Relaxed structures from a DFT study of the etch step *Ir + *OH + HCl(g) → *Ir-Cl + H2O(g) (HCl turning OH into H2O; once the site has reacted with 1 HCl) on Ir(111), with a quarter layer of O in fcc hollows (2×2)

They can include metastable forms and reference structures, such as a clean host or a free molecule. Learned potentials proposed many of the starting structures, and made any amorphous part.

A slab (ClHIr64O4), relaxed in r2SCAN+rVV10 with the first 32 atoms held:
70
Lattice="10.8437 0 0 -5.4218 9.3909 0 0 0 22.5" pbc="T T F"
Ir 0 1.565 6
Ir 2.711 1.565 6
Ir 5.422 1.565 6
Ir 8.133 1.565 6
Ir -1.355 3.913 6
Ir 1.355 3.913 6
Ir 4.066 3.913 6
Ir 6.777 3.913 6
Ir -2.711 6.261 6
Ir 0 6.261 6
Ir 2.711 6.261 6
Ir 5.422 6.261 6
Ir -4.066 8.608 6
Ir -1.355 8.608 6
Ir 1.355 8.608 6
Ir 4.066 8.608 6
Ir 1.355 0.783 8.213
Ir 4.066 0.783 8.213
Ir 6.777 0.783 8.213
Ir 9.488 0.783 8.213
Ir 0 3.13 8.213
Ir 2.711 3.13 8.213
Ir 5.422 3.13 8.213
Ir 8.133 3.13 8.213
Ir -1.356 5.478 8.213
Ir 1.355 5.478 8.213
Ir 4.066 5.478 8.213
Ir 6.777 5.478 8.213
Ir -2.711 7.826 8.213
Ir 0 7.826 8.213
Ir 2.711 7.826 8.213
Ir 5.422 7.826 8.213
Ir 8.126 0 10.402
Ir 1.353 2.338 10.408
Ir 4.067 2.345 10.375
Ir 9.484 2.345 10.376
Ir 6.774 2.351 10.4
Ir -2.708 4.695 10.384
Ir -0.005 4.7 10.377
Ir 2.716 4.698 10.378
Ir 5.419 4.696 10.382
Ir -1.347 7.039 10.431
Ir 4.051 7.038 10.431
Ir 6.776 7.037 10.384
Ir 1.355 7.064 10.404
Ir -2.711 9.377 10.375
Ir 0.006 9.39 10.403
Ir 5.419 9.375 10.377
Ir 1.356 3.829 12.522
Ir 0.05 1.568 12.634
Ir 2.666 1.566 12.63
Ir 5.462 1.63 12.63
Ir 8.095 1.632 12.628
Ir -1.319 3.921 12.56
Ir 4.036 3.921 12.56
Ir 6.778 3.856 12.64
Ir -2.643 6.28 12.648
Ir 0 6.268 12.605
Ir 2.71 6.266 12.604
Ir 5.355 6.28 12.642
Ir -4.064 8.594 12.564
Ir -1.384 8.557 12.633
Ir 1.358 8.631 12.618
Ir 4.098 8.554 12.635
O 9.481 0.79 13.849
O 6.778 5.474 13.846
O 4.078 0.792 13.853
O 1.356 5.901 14.198
H 1.356 6.708 14.771
Cl 1.363 8.739 14.955

A slab (ClHIr64O4), relaxed in r2SCAN+rVV10 with the first 32 atoms held:
70
Lattice="10.8437 0 0 -5.4218 9.3909 0 0 0 22.5" pbc="T T F"
Ir 0 1.565 6
Ir 2.711 1.565 6
Ir 5.422 1.565 6
Ir 8.133 1.565 6
Ir -1.355 3.913 6
Ir 1.355 3.913 6
Ir 4.066 3.913 6
Ir 6.777 3.913 6
Ir -2.711 6.261 6
Ir 0 6.261 6
Ir 2.711 6.261 6
Ir 5.422 6.261 6
Ir -4.066 8.608 6
Ir -1.355 8.608 6
Ir 1.355 8.608 6
Ir 4.066 8.608 6
Ir 1.355 0.783 8.213
Ir 4.066 0.783 8.213
Ir 6.777 0.783 8.213
Ir 9.488 0.783 8.213
Ir 0 3.13 8.213
Ir 2.711 3.13 8.213
Ir 5.422 3.13 8.213
Ir 8.133 3.13 8.213
Ir -1.356 5.478 8.213
Ir 1.355 5.478 8.213
Ir 4.066 5.478 8.213
Ir 6.777 5.478 8.213
Ir -2.711 7.826 8.213
Ir 0 7.826 8.213
Ir 2.711 7.826 8.213
Ir 5.422 7.826 8.213
Ir 2.702 -0.001 10.373
Ir 5.423 0 10.381
Ir 10.829 0.005 10.38
Ir 4.065 2.346 10.372
Ir 6.776 2.348 10.404
Ir 1.344 2.362 10.43
Ir 9.482 2.352 10.387
Ir -0.003 4.716 10.427
Ir 2.72 4.688 10.369
Ir 5.424 4.696 10.374
Ir 8.133 4.693 10.38
Ir 1.363 7.044 10.396
Ir 4.055 7.043 10.432
Ir 6.765 7.048 10.372
Ir -1.376 7.054 10.404
Ir 2.688 9.382 10.427
Ir 4.093 3.893 12.525
Ir 0.05 1.61 12.645
Ir 2.658 1.581 12.636
Ir 5.48 1.594 12.641
Ir 8.078 1.6 12.644
Ir -1.337 3.931 12.573
Ir 1.385 3.905 12.615
Ir 6.795 3.853 12.646
Ir 2.764 6.203 12.59
Ir -2.709 6.289 12.62
Ir -0.053 6.28 12.567
Ir 5.399 6.29 12.637
Ir 4.066 8.54 12.641
Ir -4.09 8.616 12.564
Ir -1.438 8.609 12.58
Ir 1.361 8.571 12.605
O 9.488 0.786 13.849
O 4.073 0.813 13.865
O 6.776 5.46 13.88
O 2.145 4.998 14.269
Cl 0.453 7.567 14.651
H 1.453 5.465 14.766

A slab (ClHIr64O4), relaxed in r2SCAN+rVV10 with the first 32 atoms held:
70
Lattice="10.8437 0 0 -5.4218 9.3909 0 0 0 22.5" pbc="T T F"
Ir 0 1.565 6
Ir 2.711 1.565 6
Ir 5.422 1.565 6
Ir 8.133 1.565 6
Ir -1.355 3.913 6
Ir 1.355 3.913 6
Ir 4.066 3.913 6
Ir 6.777 3.913 6
Ir -2.711 6.261 6
Ir 0 6.261 6
Ir 2.711 6.261 6
Ir 5.422 6.261 6
Ir -4.066 8.608 6
Ir -1.355 8.608 6
Ir 1.355 8.608 6
Ir 4.066 8.608 6
Ir 1.355 0.783 8.213
Ir 4.066 0.783 8.213
Ir 6.777 0.783 8.213
Ir 9.488 0.783 8.213
Ir 0 3.13 8.213
Ir 2.711 3.13 8.213
Ir 5.422 3.13 8.213
Ir 8.133 3.13 8.213
Ir -1.356 5.478 8.213
Ir 1.355 5.478 8.213
Ir 4.066 5.478 8.213
Ir 6.777 5.478 8.213
Ir -2.711 7.826 8.213
Ir 0 7.826 8.213
Ir 2.711 7.826 8.213
Ir 5.422 7.826 8.213
Ir 2.701 0.004 10.372
Ir 10.833 0.006 10.385
Ir 4.066 2.348 10.374
Ir 6.778 2.348 10.402
Ir -1.357 2.352 10.385
Ir 1.348 2.36 10.429
Ir -2.707 4.695 10.378
Ir 0.002 4.703 10.422
Ir 2.717 4.692 10.371
Ir 5.422 4.696 10.374
Ir 1.35 7.038 10.422
Ir 4.053 7.043 10.428
Ir 6.769 7.05 10.372
Ir -1.371 7.052 10.412
Ir 0.002 9.388 10.378
Ir 2.706 9.389 10.385
Ir 4.095 3.896 12.525
Ir 0.06 1.613 12.647
Ir 2.665 1.575 12.636
Ir 5.484 1.582 12.642
Ir 8.075 1.599 12.641
Ir -1.34 3.918 12.565
Ir 1.397 3.906 12.615
Ir 6.794 3.851 12.642
Ir 2.738 6.228 12.615
Ir -2.723 6.29 12.6
Ir -0.068 6.3 12.591
Ir 5.39 6.296 12.636
Ir 4.055 8.533 12.647
Ir -4.079 8.616 12.562
Ir -1.386 8.604 12.6
Ir 1.359 8.592 12.565
O 9.488 0.783 13.837
O 4.077 0.801 13.874
O 6.766 5.46 13.874
O 2.197 4.992 14.246
H 1.466 5.415 14.756
Cl -0.284 6.427 14.937

A slab (ClHIr64O4), relaxed in r2SCAN+rVV10 with the first 32 atoms held:
70
Lattice="10.8437 0 0 -5.4218 9.3909 0 0 0 25" pbc="T T F"
Ir 0 1.565 6
Ir 2.711 1.565 6
Ir 5.422 1.565 6
Ir 8.133 1.565 6
Ir -1.355 3.913 6
Ir 1.355 3.913 6
Ir 4.066 3.913 6
Ir 6.777 3.913 6
Ir -2.711 6.261 6
Ir 0 6.261 6
Ir 2.711 6.261 6
Ir 5.422 6.261 6
Ir -4.066 8.608 6
Ir -1.355 8.608 6
Ir 1.355 8.608 6
Ir 4.066 8.608 6
Ir 1.355 0.783 8.213
Ir 4.066 0.783 8.213
Ir 6.777 0.783 8.213
Ir 9.488 0.783 8.213
Ir 0 3.13 8.213
Ir 2.711 3.13 8.213
Ir 5.422 3.13 8.213
Ir 8.133 3.13 8.213
Ir -1.356 5.478 8.213
Ir 1.355 5.478 8.213
Ir 4.066 5.478 8.213
Ir 6.777 5.478 8.213
Ir -2.711 7.826 8.213
Ir 0 7.826 8.213
Ir 2.711 7.826 8.213
Ir 5.422 7.826 8.213
Ir 8.126 0 10.402
Ir 1.353 2.338 10.408
Ir 4.067 2.345 10.375
Ir 9.484 2.346 10.376
Ir 6.774 2.35 10.4
Ir -2.709 4.695 10.384
Ir -0.005 4.7 10.377
Ir 2.716 4.698 10.378
Ir 5.419 4.696 10.383
Ir -1.348 7.039 10.432
Ir 4.051 7.037 10.431
Ir 6.776 7.037 10.385
Ir 1.354 7.064 10.404
Ir -2.71 9.376 10.375
Ir 0.005 9.39 10.403
Ir 5.419 9.376 10.377
Ir 1.357 3.829 12.522
Ir 0.048 1.568 12.633
Ir 2.666 1.566 12.63
Ir 5.462 1.63 12.631
Ir 8.095 1.631 12.627
Ir -1.32 3.922 12.56
Ir 4.036 3.921 12.559
Ir 6.778 3.856 12.64
Ir -2.643 6.28 12.648
Ir -0.001 6.269 12.604
Ir 2.71 6.266 12.604
Ir 5.356 6.28 12.642
Ir -4.064 8.594 12.564
Ir -1.384 8.557 12.634
Ir 1.357 8.632 12.618
Ir 4.097 8.555 12.634
O 9.48 0.79 13.85
O 6.777 5.473 13.846
O 4.078 0.792 13.853
O 1.356 5.9 14.197
H 1.357 6.707 14.771
Cl 1.364 8.738 14.955

A slab (Cl2H2Ir64O4), relaxed in r2SCAN+rVV10 with the first 32 atoms held:
72
Lattice="10.8437 0 0 -5.4218 9.3909 0 0 0 25" pbc="T T F"
Ir 0 1.565 6
Ir 2.711 1.565 6
Ir 5.422 1.565 6
Ir 8.133 1.565 6
Ir -1.355 3.913 6
Ir 1.355 3.913 6
Ir 4.066 3.913 6
Ir 6.777 3.913 6
Ir -2.711 6.261 6
Ir 0 6.261 6
Ir 2.711 6.261 6
Ir 5.422 6.261 6
Ir -4.066 8.608 6
Ir -1.355 8.608 6
Ir 1.355 8.608 6
Ir 4.066 8.608 6
Ir 1.355 0.783 8.213
Ir 4.066 0.783 8.213
Ir 6.777 0.783 8.213
Ir 9.488 0.783 8.213
Ir 0 3.13 8.213
Ir 2.711 3.13 8.213
Ir 5.422 3.13 8.213
Ir 8.133 3.13 8.213
Ir -1.356 5.478 8.213
Ir 1.355 5.478 8.213
Ir 4.066 5.478 8.213
Ir 6.777 5.478 8.213
Ir -2.711 7.826 8.213
Ir 0 7.826 8.213
Ir 2.711 7.826 8.213
Ir 5.422 7.826 8.213
Ir 0.001 0.002 10.372
Ir 2.708 -0.001 10.368
Ir 1.353 2.345 10.418
Ir 4.065 2.35 10.374
Ir 6.774 2.347 10.399
Ir -1.357 2.35 10.372
Ir -2.706 4.695 10.375
Ir 0.006 4.695 10.427
Ir 2.702 4.691 10.4
Ir 5.418 4.694 10.375
Ir -4.066 7.042 10.37
Ir -1.36 7.047 10.421
Ir 4.069 7.049 10.399
Ir 1.341 7.052 10.434
Ir 0.01 9.383 10.404
Ir 2.703 9.388 10.399
Ir 2.759 6.268 12.543
Ir 0.038 1.563 12.616
Ir 2.684 1.557 12.605
Ir 5.463 1.615 12.631
Ir 8.087 1.617 12.627
Ir -1.347 3.914 12.553
Ir 1.369 3.892 12.613
Ir 4.054 3.93 12.554
Ir 6.778 3.857 12.641
Ir -2.699 6.288 12.616
Ir -0.03 6.261 12.606
Ir 5.389 6.29 12.631
Ir -4.066 8.605 12.56
Ir -1.389 8.579 12.614
Ir 1.367 8.597 12.638
Ir 4.097 8.553 12.625
O 9.476 0.788 13.85
O 4.083 0.795 13.868
O 6.773 5.462 13.869
O -0.14 6.23 14.739
Cl 1.526 3.777 14.967
H 0.381 5.446 15.043
Cl 1.439 8.704 14.979
H 0.345 7.037 15.054

A slab (Cl2Ir64O3), relaxed in r2SCAN+rVV10 with the first 32 atoms held:
69
Lattice="10.8437 0 0 -5.4218 9.3909 0 0 0 25" pbc="T T F"
Ir 0 1.565 6
Ir 2.711 1.565 6
Ir 5.422 1.565 6
Ir 8.133 1.565 6
Ir -1.355 3.913 6
Ir 1.355 3.913 6
Ir 4.066 3.913 6
Ir 6.777 3.913 6
Ir -2.711 6.261 6
Ir 0 6.261 6
Ir 2.711 6.261 6
Ir 5.422 6.261 6
Ir -4.066 8.608 6
Ir -1.355 8.608 6
Ir 1.355 8.608 6
Ir 4.066 8.608 6
Ir 1.355 0.783 8.213
Ir 4.066 0.783 8.213
Ir 6.777 0.783 8.213
Ir 9.488 0.783 8.213
Ir 0 3.13 8.213
Ir 2.711 3.13 8.213
Ir 5.422 3.13 8.213
Ir 8.133 3.13 8.213
Ir -1.356 5.478 8.213
Ir 1.355 5.478 8.213
Ir 4.066 5.478 8.213
Ir 6.777 5.478 8.213
Ir -2.711 7.826 8.213
Ir 0 7.826 8.213
Ir 2.711 7.826 8.213
Ir 5.422 7.826 8.213
Ir 8.124 -0.001 10.406
Ir 4.067 2.347 10.376
Ir 6.774 2.348 10.4
Ir 9.484 2.347 10.378
Ir 1.352 2.356 10.425
Ir -2.711 4.695 10.379
Ir -0.003 4.696 10.376
Ir 2.714 4.694 10.377
Ir 5.421 4.696 10.377
Ir -4.068 7.045 10.375
Ir -1.35 7.042 10.43
Ir 4.054 7.041 10.428
Ir 1.355 7.062 10.408
Ir -2.713 9.389 10.374
Ir 0.008 9.389 10.407
Ir 5.42 9.389 10.376
Ir 0.051 1.582 12.64
Ir 2.664 1.58 12.636
Ir 5.469 1.619 12.632
Ir 8.088 1.621 12.629
Ir -1.343 3.92 12.552
Ir 1.357 3.863 12.577
Ir 4.059 3.919 12.552
Ir 6.778 3.858 12.642
Ir -2.681 6.29 12.642
Ir -0.053 6.272 12.571
Ir 2.765 6.271 12.571
Ir 5.393 6.29 12.637
Ir -4.065 8.608 12.563
Ir -1.385 8.562 12.633
Ir 1.358 8.602 12.637
Ir 4.098 8.558 12.634
O 9.485 0.793 13.847
O 4.074 0.794 13.851
O 6.778 5.468 13.869
Cl 1.357 5.43 14.466
Cl 1.368 8.717 14.933

A slab (Cl2Ir64O3), relaxed in r2SCAN+rVV10 with the first 32 atoms held:
69
Lattice="10.8437 0 0 -5.4218 9.3909 0 0 0 25" pbc="T T F"
Ir 0 1.565 6
Ir 2.711 1.565 6
Ir 5.422 1.565 6
Ir 8.133 1.565 6
Ir -1.355 3.913 6
Ir 1.355 3.913 6
Ir 4.066 3.913 6
Ir 6.777 3.913 6
Ir -2.711 6.261 6
Ir 0 6.261 6
Ir 2.711 6.261 6
Ir 5.422 6.261 6
Ir -4.066 8.608 6
Ir -1.355 8.608 6
Ir 1.355 8.608 6
Ir 4.066 8.608 6
Ir 1.355 0.783 8.213
Ir 4.066 0.783 8.213
Ir 6.777 0.783 8.213
Ir 9.488 0.783 8.213
Ir 0 3.13 8.213
Ir 2.711 3.13 8.213
Ir 5.422 3.13 8.213
Ir 8.133 3.13 8.213
Ir -1.356 5.478 8.213
Ir 1.355 5.478 8.213
Ir 4.066 5.478 8.213
Ir 6.777 5.478 8.213
Ir -2.711 7.826 8.213
Ir 0 7.826 8.213
Ir 2.711 7.826 8.213
Ir 5.422 7.826 8.213
Ir 2.711 0 10.373
Ir 10.837 0.002 10.368
Ir 1.355 2.332 10.399
Ir 4.069 2.347 10.376
Ir 6.773 2.348 10.402
Ir -1.361 2.366 10.412
Ir -2.709 4.693 10.386
Ir -0.004 4.696 10.381
Ir 2.714 4.697 10.378
Ir 5.42 4.693 10.376
Ir -4.061 7.045 10.374
Ir -1.362 7.051 10.415
Ir 1.333 7.053 10.436
Ir 4.072 7.054 10.398
Ir 0.011 9.386 10.409
Ir 2.698 9.389 10.408
Ir 1.394 3.883 12.537
Ir 2.746 6.254 12.546
Ir 0.059 1.581 12.625
Ir 2.671 1.582 12.636
Ir 5.462 1.612 12.637
Ir 8.077 1.615 12.635
Ir -1.318 3.921 12.598
Ir 4.035 3.935 12.56
Ir 6.764 3.857 12.642
Ir 0.003 6.242 12.585
Ir -2.731 6.324 12.595
Ir 5.378 6.291 12.636
Ir -4.077 8.619 12.564
Ir -1.391 8.58 12.619
Ir 1.353 8.581 12.64
Ir 4.091 8.55 12.625
O 9.48 0.788 13.84
O 4.08 0.798 13.867
O 6.764 5.461 13.864
Cl -0.701 5.102 14.628
Cl 1.376 8.5 14.932

A slab (Cl2Ir64O3), relaxed in r2SCAN+rVV10 with the first 32 atoms held:
69
Lattice="10.8437 0 0 -5.4218 9.3909 0 0 0 25" pbc="T T F"
Ir 0 1.565 6
Ir 2.711 1.565 6
Ir 5.422 1.565 6
Ir 8.133 1.565 6
Ir -1.356 3.913 6
Ir 1.356 3.913 6
Ir 4.066 3.913 6
Ir 6.777 3.913 6
Ir -2.711 6.261 6
Ir 0 6.261 6
Ir 2.711 6.261 6
Ir 5.422 6.261 6
Ir -4.066 8.608 6
Ir -1.356 8.608 6
Ir 1.356 8.608 6
Ir 4.066 8.608 6
Ir 1.356 0.783 8.214
Ir 4.066 0.783 8.214
Ir 6.777 0.783 8.214
Ir 9.488 0.783 8.214
Ir 0 3.13 8.214
Ir 2.711 3.13 8.214
Ir 5.422 3.13 8.214
Ir 8.133 3.13 8.214
Ir -1.356 5.478 8.214
Ir 1.356 5.478 8.214
Ir 4.066 5.478 8.214
Ir 6.777 5.478 8.214
Ir -2.711 7.826 8.214
Ir 0 7.826 8.214
Ir 2.711 7.826 8.214
Ir 5.422 7.826 8.214
Ir 0.002 0 10.367
Ir 2.715 0.002 10.37
Ir 1.36 2.343 10.416
Ir 6.775 2.348 10.411
Ir -1.357 2.354 10.387
Ir 4.071 2.352 10.384
Ir -2.698 4.683 10.416
Ir -0.003 4.693 10.379
Ir 5.42 4.689 10.384
Ir 1.355 7.048 10.379
Ir 4.074 7.042 10.417
Ir 6.778 7.039 10.369
Ir -1.37 7.052 10.402
Ir 0.018 9.386 10.416
Ir 2.706 9.39 10.386
Ir 2.702 4.701 10.451
Ir -0.045 6.287 12.518
Ir 0.048 1.523 12.592
Ir 2.684 1.565 12.629
Ir 5.474 1.598 12.65
Ir 8.087 1.592 12.638
Ir -1.324 3.934 12.597
Ir 1.363 3.903 12.598
Ir 4.05 3.923 12.574
Ir 6.775 3.852 12.649
Ir -2.686 6.294 12.631
Ir 2.724 6.26 12.597
Ir 5.411 6.283 12.627
Ir -4.052 8.6 12.562
Ir -1.373 8.57 12.631
Ir 1.353 8.571 12.598
Ir 4.127 8.589 12.591
O 4.083 0.789 13.88
O 9.476 0.789 13.872
O 6.781 5.462 13.881
Cl 0.014 3.965 14.638
Cl 1.993 7.398 14.638

A slab (Cl2Ir64O3), relaxed in r2SCAN+rVV10 with the first 32 atoms held:
69
Lattice="10.8437 0 0 -5.4218 9.3909 0 0 0 25" pbc="T T F"
Ir 0 1.57 6
Ir 2.71 1.57 6
Ir 5.42 1.57 6
Ir 8.13 1.57 6
Ir -1.36 3.91 6
Ir 1.36 3.91 6
Ir 4.07 3.91 6
Ir 6.78 3.91 6
Ir -2.71 6.26 6
Ir 0 6.26 6
Ir 2.71 6.26 6
Ir 5.42 6.26 6
Ir -4.07 8.61 6
Ir -1.36 8.61 6
Ir 1.36 8.61 6
Ir 4.07 8.61 6
Ir 1.36 0.78 8.21
Ir 4.07 0.78 8.21
Ir 6.78 0.78 8.21
Ir 9.49 0.78 8.21
Ir 0 3.13 8.21
Ir 2.71 3.13 8.21
Ir 5.42 3.13 8.21
Ir 8.13 3.13 8.21
Ir -1.36 5.48 8.21
Ir 1.36 5.48 8.21
Ir 4.07 5.48 8.21
Ir 6.78 5.48 8.21
Ir -2.71 7.83 8.21
Ir 0 7.83 8.21
Ir 2.71 7.83 8.21
Ir 5.42 7.83 8.21
Ir 2.711 0 10.372
Ir 8.126 0 10.405
Ir 4.067 2.348 10.373
Ir 6.774 2.349 10.396
Ir 9.484 2.347 10.374
Ir 1.352 2.357 10.422
Ir -2.711 4.696 10.376
Ir -0.003 4.697 10.372
Ir 2.715 4.694 10.374
Ir 5.423 4.697 10.374
Ir -4.067 7.047 10.372
Ir -1.35 7.043 10.427
Ir 4.055 7.042 10.426
Ir 1.355 7.062 10.405
Ir -5.421 9.39 10.374
Ir 0.009 9.389 10.405
Ir -1.342 3.92 12.548
Ir 4.06 3.919 12.549
Ir 0.052 1.583 12.638
Ir 2.666 1.581 12.632
Ir 5.47 1.62 12.629
Ir 8.089 1.622 12.626
Ir 1.358 3.863 12.573
Ir 6.779 3.858 12.638
Ir -2.68 6.291 12.639
Ir -0.053 6.273 12.567
Ir 2.765 6.271 12.568
Ir 5.394 6.291 12.634
Ir -4.063 8.609 12.56
Ir -1.384 8.564 12.63
Ir 1.359 8.602 12.633
Ir 4.099 8.559 12.632
O 4.073 0.796 13.848
O 9.486 0.794 13.843
O 6.778 5.468 13.866
Cl 1.36 5.431 14.462
Cl 1.364 8.716 14.931

A slab (Cl2Ir64O3), relaxed in r2SCAN+rVV10 with the first 32 atoms held:
69
Lattice="10.8437 0 0 -5.4218 9.3909 0 0 0 25" pbc="T T F"
Ir 0 1.57 6
Ir 2.71 1.57 6
Ir 5.42 1.57 6
Ir 8.13 1.57 6
Ir -1.36 3.91 6
Ir 1.36 3.91 6
Ir 4.07 3.91 6
Ir 6.78 3.91 6
Ir -2.71 6.26 6
Ir 0 6.26 6
Ir 2.71 6.26 6
Ir 5.42 6.26 6
Ir -4.07 8.61 6
Ir -1.36 8.61 6
Ir 1.36 8.61 6
Ir 4.07 8.61 6
Ir 1.36 0.78 8.21
Ir 4.07 0.78 8.21
Ir 6.78 0.78 8.21
Ir 9.49 0.78 8.21
Ir 0 3.13 8.21
Ir 2.71 3.13 8.21
Ir 5.42 3.13 8.21
Ir 8.13 3.13 8.21
Ir -1.36 5.48 8.21
Ir 1.36 5.48 8.21
Ir 4.07 5.48 8.21
Ir 6.78 5.48 8.21
Ir -2.71 7.83 8.21
Ir 0 7.83 8.21
Ir 2.71 7.83 8.21
Ir 5.42 7.83 8.21
Ir 0.002 0.003 10.374
Ir 2.71 0.001 10.374
Ir 5.423 0.001 10.378
Ir 8.132 0.005 10.377
Ir 4.066 2.348 10.374
Ir -1.359 2.356 10.402
Ir 1.352 2.361 10.425
Ir 6.775 2.351 10.396
Ir -2.705 4.69 10.404
Ir -0.016 4.688 10.403
Ir 2.715 4.694 10.374
Ir 5.424 4.696 10.373
Ir -4.066 7.047 10.371
Ir -1.352 7.04 10.427
Ir 1.354 7.046 10.373
Ir 4.058 7.042 10.422
Ir 4.058 3.917 12.549
Ir 1.356 8.595 12.55
Ir 0.06 1.563 12.631
Ir 2.672 1.576 12.635
Ir 5.47 1.593 12.64
Ir 8.063 1.577 12.626
Ir 6.755 3.845 12.629
Ir -1.348 3.915 12.632
Ir 1.375 3.861 12.567
Ir -2.685 6.31 12.63
Ir -0.036 6.302 12.568
Ir 2.755 6.285 12.573
Ir 5.386 6.294 12.633
Ir -4.064 8.608 12.56
Ir -1.366 8.567 12.64
Ir 4.078 8.556 12.637
O 9.479 0.781 13.844
O 6.772 5.466 13.847
O 4.075 0.788 13.867
Cl 1.399 5.503 14.462
Cl -1.44 3.851 14.929

A slab (Cl2Ir64O3), relaxed in r2SCAN+rVV10 with the first 32 atoms held:
69
Lattice="10.8437 0 0 -5.4218 9.3909 0 0 0 25" pbc="T T F"
Ir 0 1.565 6
Ir 2.711 1.565 6
Ir 5.422 1.565 6
Ir 8.133 1.565 6
Ir -1.355 3.913 6
Ir 1.355 3.913 6
Ir 4.066 3.913 6
Ir 6.777 3.913 6
Ir -2.711 6.261 6
Ir 0 6.261 6
Ir 2.711 6.261 6
Ir 5.422 6.261 6
Ir -4.066 8.608 6
Ir -1.355 8.608 6
Ir 1.355 8.608 6
Ir 4.066 8.608 6
Ir 1.355 0.783 8.213
Ir 4.066 0.783 8.213
Ir 6.777 0.783 8.213
Ir 9.488 0.783 8.213
Ir 0 3.13 8.213
Ir 2.711 3.13 8.213
Ir 5.422 3.13 8.213
Ir 8.133 3.13 8.213
Ir -1.356 5.478 8.213
Ir 1.355 5.478 8.213
Ir 4.066 5.478 8.213
Ir 6.777 5.478 8.213
Ir -2.711 7.826 8.213
Ir 0 7.826 8.213
Ir 2.711 7.826 8.213
Ir 5.422 7.826 8.213
Ir 2.71 0.001 10.371
Ir 10.842 -0.001 10.374
Ir 1.355 2.333 10.399
Ir 6.774 2.348 10.4
Ir 9.481 2.347 10.376
Ir 4.068 2.357 10.403
Ir -0.003 4.696 10.379
Ir 2.724 4.69 10.402
Ir 5.412 4.689 10.403
Ir 8.128 4.692 10.376
Ir 4.072 7.048 10.4
Ir 6.775 7.043 10.374
Ir -1.371 7.055 10.399
Ir 1.356 7.058 10.401
Ir 0.009 9.39 10.404
Ir 2.699 9.387 10.404
Ir 1.33 3.902 12.545
Ir -0.024 6.244 12.546
Ir 2.724 6.268 12.542
Ir 0.052 1.59 12.638
Ir 2.648 1.569 12.622
Ir 5.49 1.604 12.634
Ir 8.091 1.611 12.634
Ir -1.319 3.933 12.561
Ir 4.034 3.929 12.625
Ir 6.796 3.852 12.637
Ir -2.665 6.292 12.638
Ir 5.395 6.31 12.622
Ir -1.382 8.55 12.623
Ir -4.064 8.609 12.563
Ir 1.355 8.57 12.625
Ir 4.096 8.555 12.624
O 4.083 0.791 13.832
O 9.48 0.791 13.846
O 6.782 5.464 13.85
Cl 3.853 4.054 14.911
Cl 1.377 8.346 14.911
